Relaxed surfaces of HfLuN2 (I41/amd)

Miller indices refer to the conventional cell with roughly a = 4.6 Å, c = 9.3 Å. A slab's termination, or an adsorbate's site, needn't be the most stable one. Unless it was free, the lattice is the bulk crystal's, which may come from another functional.

A (100) slab (10 Hf, 10 Lu and 20 N atoms), relaxed in r2SCAN:
40
Lattice="4.6108 0 0 0 9.2242 0 0 0 24.4616" pbc="T T F"
N 2.305 0.069 7.615
N 0 2.237 7.615
Lu 0 4.592 7.632
Lu 2.305 6.939 7.632
N 2.305 4.533 7.673
N 0 6.998 7.673
Hf 0 0.02 7.794
Hf 2.305 2.286 7.794
N 2.305 2.343 9.896
N 0 4.65 9.865
N 2.305 6.88 9.865
N 0 9.187 9.896
Lu 0 2.327 9.976
Hf 2.305 4.629 9.963
Hf 0 6.901 9.963
Lu 2.305 9.203 9.976
N 2.305 0.043 12.231
N 0 2.263 12.231
Hf 2.305 2.323 12.231
Lu 0 4.629 12.231
N 2.305 4.58 12.231
Lu 2.305 6.901 12.231
N 0 6.95 12.231
Hf 0 9.208 12.231
Lu 0 2.327 14.486
Hf 2.305 4.629 14.499
Hf 0 6.901 14.499
Lu 2.305 9.203 14.486
N 2.305 2.343 14.565
N 0 4.65 14.597
N 2.305 6.88 14.597
N 0 9.187 14.565
Hf 0 0.02 16.667
Hf 2.305 2.286 16.667
N 2.305 0.069 16.846
N 0 2.237 16.846
N 2.305 4.533 16.788
Lu 0 4.592 16.829
Lu 2.305 6.939 16.829
N 0 6.998 16.788

A (001) slab (6 Hf, 6 Lu and 12 N atoms), relaxed in r2SCAN:
24
Lattice="4.6108 0 0 0 4.6108 0 0 0 26.8623" pbc="T T F"
N 0 2.305 7.648
Lu 0 0 7.691
N 2.305 0 7.695
Hf 2.305 2.305 7.807
N 2.305 2.305 9.912
N 0 0 9.974
Hf 2.305 0 9.982
Lu 0 2.305 10.007
Hf 0 0 12.269
N 2.305 0 12.257
N 0 2.305 12.34
Lu 2.305 2.305 12.271
N 0 0 14.523
Lu 2.305 0 14.591
Hf 0 2.305 14.594
N 2.305 2.305 14.605
Lu 0 0 16.855
N 0 2.305 16.888
Hf 2.305 2.305 16.88
N 2.305 0 16.951
Hf 2.305 0 19.056
N 0 0 19.214
Lu 0 2.305 19.172
N 2.305 2.305 19.167
